Triclinic BeAl2Te2Se2 from first principles

This crystal was built from BeAl2Te4 (I-4; itself a constructed crystal) by replacing 50% of the Te by Se in an ordered pattern.

How was it computed?
Structure relaxed by r2SCAN in our DFT code. Also run on that structure: the hybrid HSE06 (VASP). Relaxed separately: PBEsol (our DFT code).

Computing times, on virtual CPUs of a shared AMD EPYC server
Method | k-points | One run
r2SCAN (our DFT code) | 6×6×6 | 3.5 min on 1 CPU
PBEsol (our DFT code) | 6×6×6 | 1.8 min on 1 CPU
r2SCAN+rVV10 (our DFT code) | 6×6×6 | 83 s on 1 CPU
TASK (GPAW) | 6×6×6 | not given
HSE06 (VASP) | 3×3×3 | not given
r2SCANh (VASP) | 3×3×3 | not given
One run is the wall time to compute the 7-atom cell from scratch, at fixed geometry with those k-points, plus any analysis of its bands, orbitals and charges, which differs between methods.

Spin-orbit coupling is left out of the properties listed below, though the crystal holds Te.

What does the calculation predict?
Band gap (eV): r2SCAN gives 2.37, HSE06 gives 2.73, PBEsol gives 1.74
Formation energy (eV/atom): r2SCAN gives −0.744, PBEsol gives −0.581
Volume per atom (Å³): r2SCAN gives 25.76, PBEsol gives 24.97
Mean static permittivity: r2SCAN gives 8.7, PBEsol gives 9.8
Bulk modulus (GPa): PBEsol gives 43
Harmonic-mean hole mass (m_e): r2SCAN gives 0.43, PBEsol gives 0.35

In r2SCAN the gap is nearly direct; the valence edge is mainly Te p and Se p.

What is known of its stability?
At 0 K, r2SCAN finds no imaginary vibration at the zone centre. Its r2SCAN energy of mixing from BeAl2Te4 and BeAl2Se4 in the I-4 structure is +19 meV/atom.

Where are the atoms?
{"space_group": "P1 (No. 1)", "abc_angstrom": [5.589, 5.68, 6.873], "angles": [112.97, 113.92, 90.03], "sites": [["Be", "1a", 0.996, 0.0213, 0.998], ["Al", "1a", 0.4984, 0.4809, 0.0023], ["Al", "1a", 0.7725, 0.2482, 0.5002], ["Se", "1a", 0.8887, 0.3612, 0.2404], ["Te", "1a", 0.6157, 0.6457, 0.7389], ["Te", "1a", 0.3521, 0.8767, 0.2601], ["Se", "1a", 0.1266, 0.1159, 0.7601]]}